Relaxed point defects in Ti3GaC (Cmcm)

Each is one defect in a periodic cell, named by the atoms that it adds and removes. Nearby atoms may have rearranged, and its site needn't be the most stable one. Unless it was free, the lattice is the bulk crystal's, which may come from another functional.

One interstitial He atom (C10Ga10HeTi30), relaxed in r2SCAN with the lattice free:
51
Lattice="7.8355 -5.3593 -0.001 7.8355 5.3593 -0.001 1.566 5.3593 8.4035" pbc="T T T"
C 7.869 -5.325 0.003
C 3.163 0.026 0.006
C 12.573 0.028 0.004
Ti 4.73 -1.341 0.349
Ti 11.006 -1.341 0.344
Ti 7.868 -1.351 0.357
Ti 6.304 4.027 0.351
Ti 9.432 4.024 0.352
Ga 6.296 -2.672 2.106
Ga 9.443 -2.664 2.089
Ti 3.168 0.451 2.105
Ti 6.298 0.451 2.101
Ti 9.431 0.462 2.098
Ti 12.569 0.453 2.102
Ga 4.733 2.69 2.103
Ga 7.859 2.696 2.116
Ga 11.006 2.688 2.1
Ti 7.871 5.821 2.107
Ti 9.434 4.008 3.848
Ti 7.87 -1.335 3.853
Ti 3.162 4.027 3.855
Ti 6.296 4.019 3.861
Ti 12.572 4.018 3.856
C 6.304 0.026 4.2
C 9.434 0.035 4.202
C 12.565 0.028 4.2
C 7.889 5.377 4.217
C 10.981 5.376 4.216
Ti 4.719 1.379 4.546
Ti 11.007 1.395 4.545
Ti 9.436 6.79 4.465
Ti 7.861 1.393 4.552
Ti 14.152 1.377 4.55
Ti 9.434 -0.392 6.304
Ga 6.245 2.681 6.305
Ga 9.434 2.716 6.304
Ga 12.623 2.681 6.303
Ga 3.208 2.782 6.305
Ti 7.739 4.83 6.305
Ti 11.129 4.83 6.304
Ti 4.749 4.966 6.306
Ti 14.119 4.966 6.303
He 9.434 5.905 6.304
Ga 7.824 8.141 6.305
Ti 7.861 1.395 8.063
Ti 11.007 1.393 8.057
Ti 6.314 6.739 8.064
Ti 12.552 6.736 8.057
Ti 9.432 6.79 8.143
C 7.887 5.376 8.392
C 10.98 5.377 8.392

One interstitial H atom (C16Ga16HTi48), relaxed in r2SCAN with the lattice free:
81
Lattice="-6.2637 0 -8.4058 0 0 16.8115 12.5274 10.6813 8.4058" pbc="T T T"
H -4.706 0.58 -2.116
Ga -0.013 2.683 -2.116
Ti -1.574 1.359 -0.354
Ti 3.122 6.707 -0.352
C 1.557 5.341 -0.014
Ti -0.008 3.978 0.328
Ti 4.69 9.317 0.325
Ti -3.144 0.422 2.085
Ti -0.005 0.422 2.09
Ga -1.575 2.658 2.087
Ga 1.557 2.658 2.088
Ti 1.557 5.762 2.087
Ti 4.689 5.76 2.087
Ga 3.129 7.998 2.089
Ti -0.01 3.975 3.848
Ti 3.125 3.975 3.848
Ti 7.821 9.312 3.835
Ti 4.688 9.317 3.85
C 1.557 5.335 4.189
C 4.69 5.342 4.187
C 9.385 10.679 4.191
Ti -1.575 1.359 4.529
Ti 1.557 1.367 4.54
Ti 3.12 6.701 4.527
Ti 6.256 6.707 4.527
Ga -0.065 2.723 6.29
Ga 3.18 2.723 6.29
Ti 1.557 4.905 6.29
Ti 4.699 4.94 6.29
Ga 4.675 8.01 6.29
Ga 7.821 8.016 6.29
Ti 6.229 10.221 6.29
Ti 9.413 10.221 6.29
Ti 1.557 1.367 8.041
Ti -1.575 1.359 8.052
Ti 3.12 6.701 8.054
Ti 6.256 6.707 8.053
C 1.557 5.335 8.392
C 4.69 5.342 8.394
C 9.385 10.679 8.39
Ti -0.01 3.975 8.733
Ti 3.125 3.975 8.733
Ti 4.688 9.317 8.73
Ti 7.821 9.312 8.745
Ti -3.144 0.422 10.496
Ti -0.005 0.422 10.491
Ga -1.575 2.658 10.493
Ga 1.557 2.658 10.492
Ti 1.557 5.762 10.494
Ti 4.689 5.76 10.493
Ga 3.129 7.998 10.491
Ga 6.25 7.998 10.495
Ti -0.008 3.978 12.253
Ti 3.123 3.978 12.253
Ti 4.69 9.317 12.256
Ti 7.821 9.315 12.251
C 1.557 5.341 12.594
C 4.688 5.342 12.592
C 9.385 10.68 12.594
C 12.521 10.679 12.596
Ti -1.574 1.359 12.935
Ti 1.557 1.363 12.935
Ti 3.122 6.707 12.933
Ti 6.259 6.701 12.933
Ga 3.127 2.683 14.696
Ti 1.557 4.919 14.696
Ti 4.679 4.94 14.696
Ga 4.704 8.01 14.696
Ga 7.821 8.018 14.696
Ti 6.26 10.253 14.696
Ti 9.382 10.253 14.696
Ti 1.557 1.363 16.457
Ti 6.259 6.701 16.459
C 4.688 5.342 16.8
C 9.385 10.68 16.798
C 12.521 10.679 16.796
Ti 3.123 3.978 17.139
Ti 7.821 9.315 17.141
Ga 6.25 7.998 18.897
C 12.52 10.68 20.999
C 12.52 10.68 25.204

One interstitial N atom (C16Ga16NTi48), relaxed in r2SCAN with the lattice free:
81
Lattice="-6.2645 0 -8.4452 0 0 16.8904 12.5291 10.6765 8.4452" pbc="T T T"
N -4.695 1.027 -2.107
Ga -3.058 2.683 -2.107
Ti -1.536 1.35 -0.316
Ti 3.129 6.688 -0.331
C 1.57 5.321 -0.001
Ti -0.004 3.958 0.331
Ti 4.701 9.293 0.344
Ti -3.116 0.398 2.141
Ti -0.009 0.398 2.089
Ga -1.563 2.649 2.115
Ga 1.57 2.665 2.077
Ti 1.57 5.735 2.112
Ti 4.702 5.731 2.115
Ga 3.148 7.97 2.123
Ti 7.834 9.274 3.844
Ti 0.007 3.955 3.887
Ti 3.132 3.955 3.887
Ti 4.703 9.293 3.886
C 1.57 5.325 4.226
C 4.701 5.327 4.225
C 6.264 10.652 4.191
Ti 1.57 1.347 4.465
Ti -1.59 1.35 4.546
Ti -4.695 1.336 4.576
Ti 3.143 6.689 4.568
Ti 6.275 6.688 4.561
Ga -0.067 2.683 6.338
Ti 1.57 4.93 6.338
Ti 4.722 4.938 6.338
Ga 4.726 8.016 6.338
Ga 7.834 8.053 6.338
Ti 6.334 10.356 6.338
Ti 9.334 10.356 6.338
Ti -4.695 1.336 8.099
Ti -1.59 1.35 8.129
Ti 3.143 6.689 8.108
Ti 6.275 6.688 8.114
Ti 1.57 1.347 8.21
C 1.57 5.325 8.45
C 4.701 5.327 8.45
C 6.264 10.652 8.484
C 9.404 10.652 8.484
Ti 0.007 3.955 8.788
Ti 3.132 3.955 8.788
Ti 4.703 9.293 8.789
Ti 7.834 9.274 8.831
Ti -3.116 0.398 10.534
Ti -0.009 0.398 10.587
Ga -1.563 2.649 10.56
Ga 1.57 2.665 10.599
Ti 1.57 5.735 10.563
Ti 4.702 5.731 10.56
Ga 3.148 7.97 10.552
Ga 6.256 7.97 10.569
Ti -0.004 3.958 12.344
Ti 3.143 3.958 12.344
Ti 4.701 9.293 12.331
Ti 7.834 9.285 12.328
C 1.57 5.321 12.676
C 4.702 5.327 12.67
C 6.267 10.645 12.682
C 9.401 10.645 12.682
Ti -1.536 1.35 12.992
Ti 3.129 6.688 13.007
Ti 6.261 6.689 13.013
Ga 0.011 2.672 14.783
Ga 3.129 2.672 14.783
Ti 1.57 4.913 14.783
Ti 4.681 4.938 14.783
Ga 4.677 8.016 14.783
Ga 7.834 7.976 14.783
Ti 6.319 10.216 14.783
Ti 9.349 10.216 14.783
Ti 6.261 6.689 16.553
C 4.702 5.327 16.895
C 6.267 10.645 16.884
C 9.401 10.645 16.884
Ti 3.143 3.958 17.221
Ti 7.834 9.285 17.238
Ga 6.256 7.97 18.997
C 9.404 10.652 21.082

One interstitial O atom (C16Ga16OTi48), relaxed in r2SCAN with the lattice free:
81
Lattice="-6.2662 0 -8.4368 0 0 16.8736 12.5323 10.6889 8.4368" pbc="T T T"
O -4.696 0.884 -2.105
Ga -2.965 2.747 -2.105
Ga -0.006 2.68 -2.105
Ti -1.543 1.346 -0.32
Ti 3.127 6.703 -0.328
C 1.57 5.331 0.001
Ti 0 3.969 0.335
Ti 4.702 9.307 0.345
Ti -3.115 0.404 2.136
Ti -0.011 0.404 2.09
Ga -1.563 2.654 2.113
Ga 1.57 2.664 2.087
Ti 1.57 5.748 2.113
Ti 4.703 5.739 2.113
Ga 3.156 7.979 2.126
Ti 7.836 9.281 3.823
Ti 0.006 3.962 3.888
Ti 3.134 3.962 3.888
Ti 4.704 9.307 3.881
C 1.57 5.328 4.223
C 4.704 5.339 4.218
C 6.273 10.663 4.192
Ti -1.583 1.346 4.546
Ti 1.57 1.341 4.484
Ti 3.138 6.696 4.564
Ti 6.279 6.703 4.554
Ga -3.121 2.68 6.331
Ga -0.161 2.747 6.331
Ti 1.57 4.909 6.331
Ti 4.739 4.981 6.331
Ga 4.715 8.015 6.331
Ga 7.836 8.048 6.331
Ti 6.314 10.309 6.331
Ti 9.358 10.309 6.331
Ti -1.583 1.346 8.117
Ti 3.138 6.696 8.099
Ti 6.279 6.703 8.109
Ti 1.57 1.341 8.179
C 1.57 5.328 8.44
C 4.704 5.339 8.445
C 6.273 10.663 8.47
C 9.399 10.663 8.47
Ti 0.006 3.962 8.775
Ti 3.134 3.962 8.775
Ti 4.704 9.307 8.782
Ti 7.836 9.281 8.84
Ti -3.115 0.404 10.527
Ga -1.563 2.654 10.55
Ti 4.703 5.739 10.55
Ga 3.156 7.979 10.537
Ti -0.011 0.404 10.573
Ga 1.57 2.664 10.576
Ti 1.57 5.748 10.55
Ga 6.251 7.979 10.562
Ti 0 3.969 12.328
Ti 3.14 3.969 12.328
Ti 4.702 9.307 12.318
Ti 7.836 9.3 12.316
C 1.57 5.331 12.662
C 4.702 5.339 12.655
C 6.272 10.662 12.668
C 9.401 10.662 12.668
Ti -1.543 1.346 12.983
Ti 1.57 1.343 13.01
Ti 3.127 6.703 12.991
Ti 6.268 6.696 13
Ti 1.57 4.915 14.768
Ti 4.667 4.981 14.768
Ga 4.691 8.015 14.768
Ga 7.836 7.993 14.768
Ti 6.311 10.228 14.768
Ti 9.361 10.228 14.768
Ti 1.57 1.343 16.526
Ti 6.268 6.696 16.536
C 4.702 5.339 16.882
C 6.272 10.662 16.869
C 9.401 10.662 16.869
Ti 3.14 3.969 17.208
Ti 7.836 9.3 17.221
Ga 6.251 7.979 18.974
C 9.399 10.663 21.066

One interstitial F atom (C16FGa16Ti48), relaxed in r2SCAN with the lattice free:
81
Lattice="-6.266 0 -8.436 0 0 16.872 12.5321 10.6982 8.436" pbc="T T T"
F -4.698 0.812 -2.112
Ga -0.016 2.704 -2.112
Ga -2.959 2.789 -2.112
Ti -1.554 1.361 -0.336
Ti 3.126 6.732 -0.338
C 1.568 5.359 -0.007
Ti -0.001 3.997 0.326
Ti 4.702 9.336 0.337
Ti -3.121 0.424 2.123
Ti -0.009 0.424 2.088
Ga -1.565 2.674 2.106
Ga 1.568 2.689 2.068
Ti 1.568 5.776 2.102
Ti 4.701 5.765 2.106
Ga 3.152 8.008 2.116
Ti 7.834 9.314 3.817
Ti 0.005 3.985 3.878
Ti 3.131 3.985 3.878
Ti 4.7 9.336 3.875
C 1.568 5.349 4.214
C 4.7 5.366 4.209
C 6.277 10.69 4.197
Ti 1.568 1.384 4.411
Ti -1.577 1.361 4.548
Ti 6.276 6.732 4.549
Ti 3.128 6.718 4.551
Ga -0.171 2.789 6.324
Ti 1.568 4.918 6.324
Ti 4.734 5.012 6.324
Ga 4.685 8.022 6.324
Ga 7.834 8.061 6.324
Ti 6.224 10.245 6.324
Ti 9.444 10.245 6.324
Ti -1.577 1.361 8.1
Ti 3.128 6.718 8.096
Ti 6.276 6.732 8.098
Ti 1.568 1.384 8.236
C 1.568 5.349 8.434
C 4.7 5.366 8.438
C 6.277 10.69 8.451
C 9.391 10.69 8.451
Ti 0.005 3.985 8.77
Ti 3.131 3.985 8.77
Ti 4.7 9.336 8.773
Ti 7.834 9.314 8.831
Ti -3.121 0.424 10.524
Ga -1.565 2.674 10.542
Ti 1.568 5.776 10.545
Ti 4.701 5.765 10.542
Ga 3.152 8.008 10.531
Ti -0.009 0.424 10.559
Ga 1.568 2.689 10.58
Ga 6.25 8.008 10.552
Ti -0.001 3.997 12.321
Ti 3.137 3.997 12.321
Ti 4.702 9.336 12.311
Ti 7.834 9.328 12.31
C 4.702 5.366 12.645
C 1.568 5.359 12.654
C 6.275 10.694 12.658
C 9.393 10.694 12.658
Ti -1.554 1.361 12.984
Ti 1.568 1.365 13.01
Ti 3.126 6.732 12.985
Ti 6.274 6.718 12.987
Ga 3.151 2.704 14.76
Ti 1.568 4.939 14.76
Ti 4.668 5.012 14.76
Ga 4.717 8.022 14.76
Ga 7.834 8.027 14.76
Ti 6.281 10.258 14.76
Ti 9.387 10.258 14.76
Ti 1.568 1.365 16.509
Ti 6.274 6.718 16.532
C 4.702 5.366 16.874
C 6.275 10.694 16.862
C 9.393 10.694 16.862
Ti 3.137 3.997 17.198
Ti 7.834 9.328 17.21
Ga 6.25 8.008 18.967
C 9.391 10.69 21.069

One interstitial S atom (C16Ga16STi48), relaxed in r2SCAN with the lattice free:
81
Lattice="-6.2929 -0.0094 -8.4403 0 0.0188 16.8807 12.5858 10.7404 8.4524" pbc="T T T"
S -3.144 0.217 -4.309
Ti -1.553 1.397 -0.357
Ti 3.149 6.757 -0.365
C -3.144 0.041 0.032
C 1.579 5.387 -0.017
Ti 0.002 4.029 0.332
Ti 0.004 0.436 2.08
Ti -3.144 0.47 2.1
Ga -1.561 2.692 2.094
Ga 1.558 2.705 2.081
Ti 1.583 5.81 2.089
Ti 4.715 5.81 2.089
Ga 3.149 8.048 2.089
Ti 3.149 4.034 3.847
Ti 0.008 4.015 3.864
Ti 7.831 9.32 3.903
Ti 4.711 9.384 3.852
C -6.265 0.024 4.208
C -3.144 0.015 4.187
C -0.023 0.024 4.208
C 1.578 5.385 4.198
C 4.72 5.385 4.198
Ti 6.277 6.742 4.535
Ti 3.149 6.753 4.541
Ti -1.591 1.384 4.555
Ti 1.376 1.515 4.584
Ga 3.149 2.721 6.325
Ga -0.06 2.763 6.348
Ti 1.58 4.951 6.311
Ti 4.718 4.951 6.311
Ga 4.681 8.07 6.311
Ti 6.24 10.334 6.338
Ga 7.774 8.081 6.359
Ti 9.442 10.314 6.433
Ti -1.571 1.391 8.059
Ti 1.558 1.406 8.083
Ti 3.149 6.733 8.07
Ti 6.286 6.754 8.091
C 0.001 0.037 8.42
C 1.575 5.385 8.423
C 4.723 5.385 8.423
Ti 0.003 4.038 8.772
Ti 3.149 4.023 8.774
Ti 4.734 9.387 8.758
Ti 7.865 9.413 8.799
Ti 11.018 9.413 8.799
Ti -3.144 0.515 10.32
Ti 0.001 0.445 10.521
Ga -1.552 2.714 10.522
Ga 1.566 2.701 10.535
Ti 1.578 5.815 10.537
Ti 4.72 5.815 10.537
Ga 3.149 8.05 10.483
Ga 6.295 8.059 10.536
Ti -0.002 4.025 12.305
Ti 3.149 4.028 12.287
Ti 4.76 9.329 12.344
Ti 7.88 9.394 12.293
C 1.553 5.373 12.643
C 4.745 5.373 12.643
Ti 1.597 1.393 12.995
Ti -1.371 1.525 13.024
Ti 3.149 6.717 12.977
Ti 6.314 6.751 12.976
Ga 3.149 2.749 14.749
Ti 9.442 10.324 14.74
Ga 0.065 2.772 14.788
Ti 1.585 4.991 14.754
Ti 4.713 4.991 14.754
Ga 4.817 8.09 14.799
Ga 7.91 8.079 14.751
Ti 6.351 10.344 14.779
Ti 1.576 1.401 16.499
Ti 6.305 6.764 16.531
C 9.442 10.742 16.791
C 0.004 0.046 16.86
C 4.719 5.406 16.864
Ti 3.149 4.039 17.212
Ti 7.857 9.396 17.198
Ga 6.296 8.069 18.976
C 9.442 8.606 22.129

One interstitial Li atom (C16Ga16LiTi48), relaxed in r2SCAN with the lattice free:
81
Lattice="-6.2738 0.0181 -8.424 0 -0.0361 16.848 12.5476 10.7258 8.4007" pbc="T T T"
Ti -4.7 1.338 -3.883
Ga 0.014 2.721 -2.079
Ti -1.669 1.312 -0.473
Ti -4.699 1.346 -0.355
Ti 3.177 6.76 -0.352
C 0.014 0.063 0.025
C 1.608 5.42 -0.02
Ti 0.014 4.155 0.304
Ti 4.721 9.359 0.296
Li 0.014 1.924 0.978
Ti -3.127 0.355 2.11
Ga -1.743 2.701 2.134
Ga 1.77 2.701 2.134
Ti 1.584 5.813 2.092
Ti 4.734 5.789 2.092
Ga 3.156 8.042 2.089
Ti 0.014 0.113 2.226
Ti 0.014 3.977 3.807
Ti 3.168 4.012 3.885
Ti 4.7 9.315 3.89
Ti 7.875 9.315 3.89
C -6.26 -0.007 4.22
C 1.578 5.357 4.191
C 4.724 5.366 4.196
C 6.288 10.684 4.264
Ti -1.547 1.32 4.541
Ti 3.148 6.735 4.531
Ti 6.288 6.724 4.537
Ga -3.078 2.71 6.286
Ga 0.014 2.679 6.297
Ga 3.106 2.71 6.286
Ti 1.566 4.95 6.295
Ti 4.718 4.959 6.302
Ga 4.712 8.029 6.308
Ga 7.863 8.029 6.308
Ti 6.288 10.264 6.323
Ti 9.406 10.261 6.284
Ti -4.578 1.294 7.951
Ti -1.547 1.328 8.069
Ti 3.125 6.742 8.072
Ti 6.288 6.776 8.067
C 1.574 5.353 8.406
C 4.694 5.402 8.404
C 6.288 10.719 8.42
C 9.399 10.685 8.396
Ti 3.152 4.007 8.716
Ti 0.014 3.981 8.758
Ti 4.73 9.336 8.758
Ti 7.846 9.336 8.758
Ti -3.119 0.337 10.534
Ti 0.014 0.413 10.54
Ga -1.59 2.645 10.517
Ga 1.618 2.645 10.517
Ti 1.568 5.771 10.516
Ti 4.718 5.795 10.516
Ga 3.145 8.024 10.513
Ga 6.288 8.02 10.523
Ti 0.014 3.974 12.272
Ti 3.134 3.994 12.309
Ti 4.728 9.342 12.275
Ti 7.847 9.342 12.275
C 1.577 5.348 12.62
C 4.724 5.339 12.615
C 9.416 10.702 12.618
Ti 6.288 6.702 12.949
Ti -1.554 1.335 12.99
Ti 1.582 1.335 12.99
Ti 3.154 6.717 12.955
Ti 1.583 4.941 14.726
Ti 4.735 4.932 14.719
Ga 4.734 8.028 14.717
Ga 7.841 8.028 14.717
Ti 9.443 10.243 14.708
Ti 6.288 10.283 14.721
Ti 6.288 6.702 16.491
C 4.728 5.335 16.83
C 9.45 10.667 16.82
Ti 3.149 3.989 17.14
Ti 7.855 9.323 17.144
Ga 6.288 7.995 18.934
C 9.433 10.684 21.042

One interstitial B atom (BC16Ga16Ti48), relaxed in r2SCAN with the lattice free:
81
Lattice="-6.2635 -0.0127 -8.4118 0 0.0255 16.8236 12.527 10.7602 8.4281" pbc="T T T"
Ti -4.697 1.236 -3.91
Ga -3.013 2.703 -2.081
Ti -1.558 1.363 -0.353
Ti 3.129 6.744 -0.349
C -3.135 0.003 -0.032
C 1.566 5.374 -0.012
Ti 0.001 4.007 0.33
Ti 4.695 9.378 0.33
Ti -3.134 0.427 2.071
Ti -0.007 0.395 2.08
Ga 1.566 2.649 2.072
Ga -1.544 2.666 2.103
Ti 1.566 5.801 2.083
Ti 4.689 5.803 2.101
Ga 3.124 8.053 2.078
Ti 0.025 4.034 3.872
Ti 3.108 4.034 3.872
Ti 7.83 9.342 3.851
Ti 4.672 9.356 3.857
C 4.701 5.397 4.205
C 1.566 5.492 4.162
C 6.229 10.697 4.196
Ti -1.58 1.338 4.51
Ti 6.271 6.747 4.544
Ti 3.148 6.78 4.52
B 1.566 3.204 5.247
Ga -0.118 2.716 6.331
Ti 4.724 5 6.309
Ti 1.566 5.087 6.324
Ga 4.696 8.072 6.306
Ga 7.83 8.079 6.305
Ti 6.249 10.299 6.301
Ti 9.411 10.299 6.301
Ti 1.566 1.384 8.004
Ti -1.572 1.376 8.059
Ti 3.138 6.765 8.086
Ti 6.267 6.757 8.063
C 0.004 0.016 8.38
C 1.566 5.39 8.441
C 4.707 5.394 8.414
Ti 4.701 9.391 8.742
Ti 7.83 9.399 8.741
Ti -0.014 4.038 8.77
Ti 3.146 4.038 8.77
Ti -3.124 0.408 10.492
Ti 0.003 0.44 10.483
Ga -1.586 2.679 10.514
Ga 1.566 2.685 10.488
Ti 1.566 5.827 10.526
Ti 4.708 5.816 10.512
Ga 3.144 8.062 10.507
Ga 6.273 8.065 10.49
Ti -0.004 4.025 12.262
Ti 3.137 4.025 12.262
Ti 4.724 9.369 12.269
Ti 7.83 9.404 12.259
C 1.566 5.382 12.612
C 4.695 5.409 12.617
C 6.272 10.758 12.606
C 9.387 10.758 12.606
Ti -1.55 1.351 12.922
Ti 1.566 1.386 12.936
Ti 6.249 6.793 12.932
Ti 3.126 6.76 12.956
Ga 0.019 2.722 14.7
Ga 3.114 2.722 14.7
Ti 1.566 4.97 14.712
Ti 4.672 5.012 14.72
Ga 4.7 8.085 14.718
Ga 7.83 8.092 14.713
Ti 6.267 10.333 14.715
Ti 9.393 10.333 14.715
Ti 1.566 1.375 16.451
Ti 6.259 6.777 16.498
C 4.689 5.407 16.825
C 6.266 10.763 16.814
C 9.394 10.763 16.814
Ti 3.132 4.032 17.154
Ti 7.83 9.392 17.155
Ga 6.252 8.074 18.919
C 9.431 10.722 21.02

One interstitial Co atom (C16CoGa16Ti48), relaxed in r2SCAN with the lattice free:
81
Lattice="-6.28 0.0202 -8.4054 0 0 16.8107 12.5251 10.7174 8.4053" pbc="T T T"
Co -3.923 0.68 -2.112
Ga 0.003 2.728 -2.112
Ti -1.613 1.327 -0.465
Ti 3.13 6.765 -0.395
C 1.555 5.389 -0.021
Ti -0.022 4.021 0.316
Ti 4.693 9.359 0.348
Ga 1.556 2.712 2.026
Ti -3.145 0.439 2.057
Ti -0.023 0.432 2.062
Ga -1.576 2.671 2.069
Ti 1.567 5.804 2.069
Ti 4.687 5.821 2.084
Ti -0.01 4.019 3.84
Ti 3.121 4.034 3.812
Ti 7.818 9.4 3.922
C -6.272 0.024 4.205
C -3.152 0.027 4.176
C -0.035 0.029 4.161
C 1.574 5.383 4.172
C 4.69 5.373 4.185
C 9.378 10.708 4.278
Ti 1.498 1.459 4.368
Ti -1.602 1.4 4.516
Ti 6.248 6.723 4.509
Ti 3.138 6.762 4.528
Ga 0.022 2.697 6.294
Ga 3.094 2.872 6.294
Ti 1.568 5.019 6.294
Ti 4.684 4.967 6.294
Ga 7.681 7.981 6.294
Ga 4.73 8.092 6.294
Ti 9.693 9.667 6.294
Ti 6.198 10.427 6.294
Ti -1.602 1.4 8.071
Ti 6.248 6.723 8.078
Ti 3.138 6.762 8.059
Ti 1.498 1.459 8.219
C 9.378 10.708 8.309
C -6.272 0.024 8.382
C -3.152 0.027 8.411
C -0.035 0.029 8.426
C 1.574 5.383 8.415
C 4.69 5.373 8.402
Ti -0.01 4.019 8.747
Ti 7.818 9.4 8.665
Ti 3.121 4.034 8.775
Ti -3.145 0.439 10.53
Ti -0.023 0.432 10.525
Ga -1.576 2.671 10.518
Ti 1.567 5.804 10.518
Ti 4.687 5.821 10.503
Ga 9.36 8.041 10.474
Ga 6.286 8.059 10.467
Ga 1.556 2.712 10.561
Ti 4.693 9.359 12.239
Ti 10.94 9.372 12.239
Ti -0.022 4.021 12.271
Ti 3.137 4.031 12.266
Ti 7.825 9.372 12.253
C 1.555 5.389 12.608
C 4.71 5.382 12.595
Ti 6.319 6.723 12.847
Ti 1.562 1.368 12.95
Ti 3.13 6.765 12.982
Ti -1.613 1.327 13.052
Ga 3.124 2.713 14.699
Ti 4.712 4.947 14.699
Ti 1.557 4.957 14.699
Ga 4.992 7.833 14.699
Ga 7.829 8.045 14.699
Ti 6.279 10.278 14.699
Ti 9.405 10.308 14.699
Ti 1.562 1.368 16.448
Ti 6.319 6.723 16.551
C 4.71 5.382 16.803
Ti 3.137 4.031 17.132
Ti 7.825 9.373 17.145
Ti 10.94 9.372 17.159
Ga 9.36 8.041 18.923
Ga 6.286 8.059 18.931

One interstitial P atom (C16Ga16PTi48), relaxed in r2SCAN with the lattice free:
81
Lattice="-6.28 -0.013 -8.4154 0 0.0259 16.8309 12.56 10.8182 8.4321" pbc="T T T"
P -3.14 2.221 -5.679
Ti -4.688 1.317 -3.916
Ga -0.025 2.69 -2.113
Ti -1.574 1.355 -0.331
Ti 3.14 6.734 -0.309
C 1.579 5.384 0.039
Ti -0.052 4.063 0.261
Ti 4.698 9.413 0.364
Ga 1.076 2.753 2.031
Ti -0.061 0.319 2.104
Ti -3.14 0.411 2.113
Ga -1.632 2.693 2.121
Ti 1.552 5.863 2.128
Ti 4.728 5.863 2.128
Ga 3.14 8.082 2.122
Ga 6.273 8.088 2.123
Ti -0.043 4.083 3.946
Ti 3.14 4.182 3.909
Ti 4.697 9.425 3.887
Ti 7.82 9.372 3.924
C 1.535 5.469 4.23
C 4.745 5.469 4.23
C 6.274 10.782 4.229
Ti -1.572 1.362 4.569
Ti 3.14 6.826 4.582
Ti 6.309 6.812 4.576
Ga 0.024 2.703 6.303
Ga 3.14 2.736 6.318
Ti 1.561 5.025 6.323
Ti 4.718 5.025 6.323
Ga 4.727 8.122 6.327
Ti 6.291 10.377 6.331
Ga 7.867 8.117 6.36
Ti 9.42 10.38 6.351
Ti -4.723 1.34 8.077
Ti -1.558 1.34 8.077
Ti 1.573 1.368 8.084
Ti 3.14 6.809 8.085
Ti 6.289 6.793 8.096
C 1.588 5.446 8.428
C 4.691 5.446 8.428
C 6.293 10.791 8.431
C 9.42 10.807 8.441
Ti 0.051 4.076 8.677
Ti 4.734 9.399 8.742
Ti 3.14 4.066 8.759
Ti 7.862 9.426 8.779
Ga -1.077 2.766 10.447
Ti -3.14 0.06 10.499
Ti 0.06 0.332 10.519
Ga 1.631 2.706 10.537
Ti 1.586 5.851 10.538
Ti 4.693 5.851 10.538
Ga 3.14 8.078 10.543
Ga 6.287 8.101 10.538
Ti 3.14 4.048 12.327
Ti 4.739 9.385 12.339
Ti 7.863 9.438 12.302
Ti 0.043 4.096 12.362
C 6.285 10.795 12.644
C 9.42 10.822 12.648
C 1.586 5.434 12.658
C 4.693 5.434 12.658
Ti -1.592 1.343 12.915
Ti 1.572 1.375 12.984
Ti 3.14 6.781 13.007
Ti 6.25 6.825 12.991
Ga 7.832 8.134 14.743
Ti 6.268 10.39 14.746
Ti 9.42 10.365 14.733
Ga 3.14 2.736 14.787
Ti 1.571 4.996 14.766
Ti 4.708 4.996 14.766
Ga 4.693 8.13 14.775
Ti 6.271 6.806 16.512
C 6.266 10.804 16.847
C 9.42 10.788 16.815
C 4.701 5.41 16.87
Ti 7.825 9.412 17.157
Ti 3.14 4.015 17.351
C 9.42 10.688 21.112
